Relaxed structures: amorphous Hf37Zr33Ta30 oxide

A learned potential made each cell by melting and quenching, and DFT then relaxed it at 0 K.

A cell of the glass, with its volume free (Hf12O69Ta10Zr10), relaxed in r2SCAN+rVV10:
101
Lattice="10.8654 0 0 0 10.8654 0 0 0 10.8654" pbc="T T T"
O 1.554 3.8 0.038
O 7.56 6.579 0.015
O 7.601 0.076 0.217
O 8.252 3.809 0.231
Zr 3.297 0.07 0.32
Zr 10.358 3.287 0.303
O 1.294 10.665 0.565
Hf 1.586 5.708 0.666
O 3.698 2.096 0.811
O 3.099 8.94 0.801
Ta 6.978 5.077 0.947
Zr 4.561 7.668 1.167
Hf 0.494 8.804 1.185
O 5.409 3.882 1.441
O 3.495 5.611 1.407
O 6.125 8.803 1.449
O 10.742 5.005 1.526
O 9.526 8.49 1.732
Ta 6.619 10.571 1.76
O 4.752 0.198 1.971
O 1.296 7.089 2.212
O 9.838 2.704 2.285
O 5.92 6.269 2.261
O 6.871 1.676 2.366
O 8.194 5.079 2.421
Hf 4.916 2.214 2.55
O 3.341 3.476 3.241
O 3.687 7.611 3.16
O 7.664 10.306 3.274
O 9.968 10.859 3.343
Zr 10.091 4.474 3.404
Zr 4.282 5.372 3.39
O 0.628 9.042 3.39
O 1.525 1.081 3.542
Zr 8.691 1.525 3.579
Hf 9.104 8.893 3.617
O 5.881 4.152 4.017
Hf 7.284 6.009 3.981
Ta 1.935 7.627 4.012
O 7.352 7.983 4.305
O 4.227 1.491 4.424
O 8.679 3.435 4.448
O 0.97 3.789 4.385
O 9.326 6.296 4.372
Ta 2.377 2.368 4.522
O 2.679 5.8 4.533
Hf 0.511 10.677 4.822
O 5.342 6.504 4.886
O 7.149 1.474 5.004
O 5.402 9.68 5.197
O 0.665 6.84 5.309
O 2.181 9.134 5.293
O 9.691 9.456 5.548
O 10.156 1.347 5.554
Hf 6.895 3.423 5.658
Hf 5.559 0.719 5.922
O 7.552 5.365 5.911
Ta 5.847 8.003 5.889
O 1.99 0.777 6.069
Hf 1.524 5.189 6.158
O 2.493 3.241 6.372
O 10.426 4.392 6.514
O 5.372 2.624 6.628
Zr 9.355 6.169 6.633
O 7.473 8.102 6.873
O 4.301 8.404 7.105
Zr 2.731 9.733 7.144
Hf 10.04 2.475 7.245
O 8.109 2.95 7.246
O 3.142 5.737 7.175
Hf 8.782 9.734 7.343
O 4.084 0.425 7.379
O 6.958 10.84 7.371
O 5.692 6.546 7.684
O 0.712 9.662 7.723
Ta 2.824 1.905 7.76
O 0.578 6.257 7.83
O 9.619 7.926 7.904
O 9.615 0.503 8.284
O 0.936 1.95 8.273
O 8.245 5.703 8.359
Ta 3.939 6.803 8.462
O 2.467 8.167 8.627
Ta 0.508 7.91 8.742
O 3.689 2.919 8.999
Zr 7.699 3.754 9.088
Hf 7.073 7.268 9.052
O 2.393 0.281 9.185
O 9.745 3.41 9.16
O 7.643 9.218 9.158
Ta 6.675 0.122 9.374
O 6.729 1.965 9.365
Ta 0.375 0.259 9.538
O 3.096 5.724 9.862
O 5.934 4.64 10.01
O 5.147 7.483 9.987
O 10.595 9.356 10.026
O 4.987 10.586 9.989
O 0.687 7.226 10.561
O 10.384 1.356 10.717
Zr 3.996 3.942 10.717

A cell of the glass, with its volume free (Hf12O71Ta10Zr11), relaxed in r2SCAN+rVV10:
104
Lattice="10.9846 0 0 0 10.9846 0 0 0 10.9846" pbc="T T T"
O 2.684 0.114 0.134
O 4.859 4.441 0.088
O 9.77 6.721 0.15
O 2.976 2.551 0.219
Ta 1.071 1.325 0.349
O 5.597 0.231 0.663
Ta 5.994 5.761 0.668
Hf 10.477 4.855 0.768
O 1.155 6.243 0.77
O 4.888 7.29 0.871
O 9.3 2.011 0.958
Hf 5.985 9.197 1.201
O 10.927 0.157 1.315
O 0.789 3.262 1.253
O 7.707 7.845 1.42
Hf 2.604 7.586 1.523
Zr 3.955 0.641 1.73
O 3.977 9.475 1.889
Zr 2.598 3.456 2.154
O 6.728 5.144 2.243
O 7.523 10.309 2.237
O 2.022 1.18 2.332
O 1.278 8.744 2.296
O 2.856 5.474 2.388
Hf 8.896 0.8 2.514
O 9.566 4.796 2.472
O 4.42 2.564 2.551
O 7.53 2.33 2.856
O 6.098 8.518 3.219
Ta 8.118 8.57 3.245
Hf 0.735 10.48 3.166
O 9.743 9.642 3.252
O 10.593 1.54 3.45
O 4.979 0.236 3.536
O 3.447 7.455 3.593
Zr 8.129 4.783 3.761
Zr 5.938 2.153 3.894
Hf 4.404 9.275 4.005
O 8.319 6.847 4.083
O 2.33 3.762 4.197
O 2.47 9.92 4.249
Ta 2.549 5.879 4.298
O 0.664 5.798 4.523
O 8.568 0.73 4.608
O 6.233 4.011 4.806
O 9.175 3.431 4.998
O 0.475 0.129 5.225
O 7.626 9.166 5.202
Ta 10.132 1.843 5.281
O 3.675 5.181 5.743
O 3.07 1.291 5.837
O 6.268 1.28 5.768
O 2.158 7.211 5.831
O 10.102 7.747 5.972
O 4.609 9.555 6.004
Hf 2.115 10.473 6.125
Zr 2.55 3.253 6.184
Hf 7.821 10.901 6.27
Ta 0.279 6.397 6.357
O 0.527 2.66 6.484
O 7.544 5.783 6.539
Zr 5.694 4.913 6.587
Hf 8.208 7.72 6.628
O 9.504 0.879 6.934
O 4.879 6.956 6.913
O 4.448 3.135 7.022
Hf 4.749 1.116 7.085
O 1.646 4.904 7.105
O 10.191 5.06 7.179
Ta 3.05 6.465 7.505
O 8.766 9.511 7.489
O 1 9.807 7.684
Ta 5.087 8.916 7.842
O 3.397 10.741 7.792
O 6.257 10.719 7.762
O 1.104 7.062 8.07
O 6.734 8.119 8.114
O 6.453 4.229 8.288
O 3.319 8.187 8.333
O 9.299 3.175 8.369
Ta 0.32 3.65 8.355
O 2.192 2.912 8.489
Zr 8.285 5.01 8.523
O 9.009 6.937 8.472
Hf 10.221 10.473 8.491
O 3.737 5.229 8.715
O 4.885 1.564 9.063
O 8.648 0.522 9.47
Zr 3.978 3.317 9.541
Zr 2.491 9.956 9.451
O 0.339 5.051 9.615
O 4.797 9.676 9.635
O 0.773 0.189 9.732
Hf 6.448 0.316 9.818
O 10.171 8.9 9.799
O 0.017 2.441 9.938
Zr 0.446 7.203 10.033
Ta 8.806 2.354 10.206
O 7.114 6.173 10.181
Zr 8.365 7.896 10.235
O 6.968 2.221 10.355
O 8.878 4.309 10.549
O 7.197 9.51 10.533
O 2.093 8.316 10.61

A cell of the glass, with its volume free (Hf12O71Ta10Zr11), relaxed in r2SCAN+rVV10:
104
Lattice="11.1958 0 0 0 11.1958 0 0 0 11.1958" pbc="T T T"
O 0.605 8.273 0.047
O 3.145 10.047 0.063
O 5.317 5.715 0.241
Zr 7.014 6.889 0.266
O 8.976 0.115 0.401
O 8.493 5.62 0.419
Zr 1.898 0.245 0.581
O 0.536 5.403 0.802
Hf 7.505 10.035 1.114
O 5.325 3.269 1.186
O 0.114 10.807 1.298
O 9.517 8.912 1.449
Zr 9.943 1.66 1.495
O 3.624 1.056 1.612
O 2.912 4.079 1.57
Zr 1.29 7.161 1.67
O 10.135 3.692 1.84
O 6.589 8.244 1.81
O 3.214 6.983 1.859
O 0.894 1.946 2.045
Zr 4.467 5.489 2.096
Hf 0.993 4.01 2.251
O 6.7 5.392 2.407
O 7.936 1.837 2.486
O 6.038 10.776 2.501
Hf 6.55 3.294 2.768
Hf 10.416 9.947 2.926
O 0.63 8.416 3.069
O 8.286 10.284 3.127
Ta 4.325 0.355 3.182
O 1.022 5.77 3.299
O 10.195 0.823 3.352
O 3.893 9.756 3.422
O 4.723 4.121 3.697
Hf 5.775 8.83 3.74
O 5.719 1.712 3.838
O 5.221 6.773 3.863
O 1.2 10.669 3.852
Ta 7.428 0.535 3.991
Hf 0.845 1.391 4.153
O 1.522 3.431 4.269
Ta 7.163 5.861 4.3
O 3.081 1.322 4.368
O 7.418 4.02 4.446
O 9.01 6.208 4.488
O 7.496 8.044 4.623
O 10.109 9.537 4.892
Hf 3.513 3.256 4.97
O 6.054 10.635 4.952
Zr 1.325 9.056 5.063
Zr 1.108 5.719 5.308
O 2.506 7.436 5.254
O 8.366 0.778 5.528
O 11.123 7.428 5.516
Ta 9.231 7.861 5.593
O 5.104 8.506 5.732
O 11.145 1.319 5.849
O 2.994 5.025 5.787
Zr 4.31 6.691 5.952
O 6.351 5.838 6.118
O 10.803 4.68 6.165
O 3.057 10.171 6.171
Hf 9.918 11.122 6.536
O 4.281 2.862 6.733
O 0.543 10 6.775
O 8.732 9.313 6.898
Hf 5.248 10.191 6.878
O 8.838 6.768 7.228
O 5.966 0.815 7.396
O 7.191 3.239 7.498
O 0.896 6.449 7.711
Ta 2.13 10.583 7.772
Hf 7.322 5.194 7.903
O 4.149 6.855 7.919
O 1.772 1.185 7.989
Ta 5.571 2.506 8.02
Ta 10.712 5.034 8.008
O 9.894 0.697 8.335
O 6.317 9.294 8.307
O 3.98 10.62 8.482
O 0.512 3.666 8.677
O 5.52 4.731 8.728
Zr 8.16 8.377 8.652
O 1.916 8.966 8.773
O 9.058 4.501 8.861
Zr 0.175 1.681 9.194
O 10.277 8.667 9.169
O 7.26 6.662 9.336
Ta 0.905 7.508 9.385
Ta 4.292 6.098 9.657
O 4.938 2.154 9.827
O 10.744 6.09 9.776
O 3.447 4.372 10.149
O 2.484 6.696 10.096
Zr 4.773 9.725 10.14
O 0.611 11.062 10.11
O 5.089 7.777 10.342
O 2.178 1.964 10.742
O 8.033 8.792 10.664
O 10.332 2.56 10.789
Hf 10.287 9.722 10.926
Hf 10.057 4.634 11.073
O 6.118 10.703 11.063
Ta 3.81 2.912 11.186

A cell of the glass, with its volume free (Hf12O71Ta10Zr11), relaxed in r2SCAN+rVV10:
104
Lattice="11.0491 0 0 0 11.0491 0 0 0 11.0491" pbc="T T T"
O 9.622 9.638 0.038
O 4.952 9.638 0.055
Zr 6.886 3.734 0.254
O 4.857 3.815 0.531
O 2.633 0.539 0.943
O 7.217 7.761 0.908
Hf 9.157 7.781 0.94
O 2.401 5.882 0.976
O 10.279 6.082 0.992
O 5.116 1.056 1.098
O 7.351 10.891 1.295
O 0.079 0.466 1.361
Zr 0.779 4.67 1.38
O 2.396 3.137 1.546
O 2.803 8.69 1.52
Ta 3.856 10.176 1.506
Zr 4.402 5.544 1.592
O 6.583 5.332 1.667
Hf 9.315 10.679 1.841
O 7.13 2.92 2.234
Hf 1.476 1.546 2.421
O 10.999 3.026 2.362
O 9.441 8.902 2.562
Zr 6.557 1.048 2.837
O 4.753 7.15 2.77
O 5.082 10.213 2.912
O 8.762 1.075 3.137
O 1.044 5.417 3.283
O 4.771 4.395 3.387
Hf 6.89 4.586 3.537
O 2.56 0.11 3.586
O 4.723 1.766 3.579
Hf 9.84 2.595 4.042
O 0.427 1.264 4.189
O 8.799 4.378 4.225
O 0.489 9.192 4.519
Ta 4.753 7.274 4.613
O 6.518 0.207 4.701
Hf 4.391 10.924 4.747
O 2.579 3.474 4.801
O 6.3 6.021 4.839
Ta 4.491 3.175 4.919
O 3.155 6.189 4.904
Ta 1.588 5.1 4.992
O 3.796 8.896 4.961
O 6.471 3.229 5.205
Ta 1.182 10.801 5.169
O 11.036 3.9 5.349
O 6.365 8.397 5.322
O 8.966 9.599 5.346
O 9.198 1.805 5.737
O 8.886 6.987 5.67
O 0.262 6.47 5.786
Ta 10.253 8.384 5.777
O 4.243 1.561 5.915
Hf 9.595 5.142 6.092
Hf 7.165 10.061 6.193
O 2.741 10.782 6.264
O 11.013 0.042 6.518
O 5.133 10.286 6.708
O 4.78 4.182 6.774
Zr 6.854 6.902 6.793
O 4.711 7.048 6.76
O 1.619 8.415 6.797
O 7.735 4.996 6.967
Zr 3.516 8.812 7.163
Ta 6.683 3.282 7.449
O 2.059 5.045 7.407
Ta 9.674 1.301 7.477
O 5.953 1.552 7.649
O 10.305 8.432 7.672
O 7.573 8.538 7.676
O 8.318 10.916 7.684
Ta 4.117 0.781 7.798
O 2.762 2.034 7.899
O 10.993 2.547 7.911
Zr 1.065 6.828 7.877
O 8.341 2.623 8.045
O 10.387 5.454 7.979
Zr 4.32 5.345 8.389
O 3.547 10.177 8.631
Hf 1.5 3.407 8.729
O 3.047 7.224 8.746
O 6.025 6.597 8.803
Hf 9.031 9.419 9.01
O 10.338 0.083 9.105
O 5.986 4 9.053
O 3.272 4.047 9.639
O 4.672 1.151 9.737
O 7.095 9.856 9.836
Hf 9.969 5.598 9.938
O 0.707 6.875 9.871
O 8.941 7.461 9.913
O 1.679 1.861 10.158
O 0.401 4.225 10.396
Zr 6.175 7.945 10.357
O 1.572 9.377 10.356
Zr 0.77 0.055 10.482
O 8.376 4.65 10.493
O 7.33 1.827 10.562
Ta 6.263 0.341 10.691
Zr 2.451 7.583 10.779
Hf 3.543 2.374 11.025
O 4.522 6.896 10.999

A cell of the glass, with its volume free (Hf12O71Ta10Zr11), relaxed in r2SCAN+rVV10:
104
Lattice="10.832 0 0 0 10.832 0 0 0 10.832" pbc="T T T"
O 0.167 0.004 0.078
O 6.021 2.138 0.051
O 1.993 8.191 0.073
O 7.455 7.812 0.194
Zr 10.736 8.659 0.244
Zr 1.467 1.822 0.341
Ta 7.538 5.89 0.387
O 3.592 6.218 0.736
O 1.775 4.269 0.953
O 8.646 4.475 1.035
O 10.555 2.592 1.161
Ta 10.548 4.526 1.158
O 10.417 6.663 1.185
Ta 3.721 8.085 1.271
O 8.945 9.681 1.292
Hf 9.336 0.817 1.351
O 4.735 3.753 1.483
O 4.936 0.545 1.696
O 2.031 0.806 1.853
O 7.754 1.793 1.939
Ta 5.952 2.261 2.06
O 5.414 8.355 2.083
O 0.49 8.922 2.204
Zr 7.607 8.517 2.298
Zr 3.171 4.741 2.431
O 7.163 6.257 2.361
O 3.144 9.265 2.671
O 2.293 6.698 2.898
O 0.254 4.874 2.995
O 10.394 0.739 3.169
Hf 0.165 7.063 3.163
Zr 1.461 10.384 3.26
O 6.639 3.751 3.397
O 6.993 9.956 3.356
O 9.097 7.849 3.531
Hf 5.016 10.251 3.55
O 4.575 5.864 3.729
O 5.754 1.428 3.786
O 3.105 3.378 3.789
Ta 6.361 5.572 4.037
O 3.288 0.48 4.219
O 1.128 8.328 4.6
O 8.261 1.09 4.785
Zr 3.035 7.343 4.814
O 4.541 8.692 4.8
O 10.263 6.189 4.919
Ta 10.215 1.466 5.016
O 1.067 2.495 4.959
O 6.925 7.151 4.999
Hf 6.721 2.589 5.225
O 9.55 3.273 5.216
O 0.846 10.796 5.231
Ta 3.113 2.058 5.3
Zr 0.403 4.471 5.368
O 2.154 5.65 5.541
Hf 8.879 7.54 5.597
O 9.469 9.548 5.615
O 4.832 2.584 5.797
O 6.711 4.632 5.784
O 6.157 10.333 5.771
O 4.406 6.671 6.345
Ta 7.924 10.679 6.298
Ta 0.658 9.24 6.386
Hf 5.59 8.359 6.553
O 2.393 8.514 6.691
O 2.795 0.843 6.797
O 9.964 0.927 6.872
O 2.582 3.375 6.864
O 7.24 1.706 6.966
O 8.645 5.997 7.027
O 7.628 8.733 7.017
O 10.442 7.694 7.069
O 0.34 4.919 7.407
Zr 3.244 5.296 7.373
Hf 6.897 5.312 7.905
O 4.637 9.282 7.982
O 5 4.624 8.072
O 0.875 9.835 8.204
O 8.157 10.721 8.238
Hf 2.762 1.968 8.369
Ta 10.129 6.112 8.377
O 6.373 7.209 8.355
O 2.848 6.848 8.71
O 4.88 1.857 8.755
Hf 2.859 8.967 8.767
Zr 10.184 0.343 8.934
Zr 7.109 1.62 9.042
O 7.123 3.614 8.974
O 0.86 1.835 9.127
Hf 7.408 8.897 9.194
O 2.897 4.362 9.331
O 2.852 0.07 9.511
O 8.486 5.895 9.49
O 0.354 7.249 9.475
O 9.382 9.126 9.558
O 6.423 10.512 9.916
Hf 4.846 3.676 9.99
O 0.068 4.911 10.08
O 8.86 1.359 10.172
Hf 1.951 5.963 10.285
Zr 4.607 0.379 10.503
O 3.353 2.247 10.601
O 5.96 5.325 10.572
O 4.267 9.075 10.597
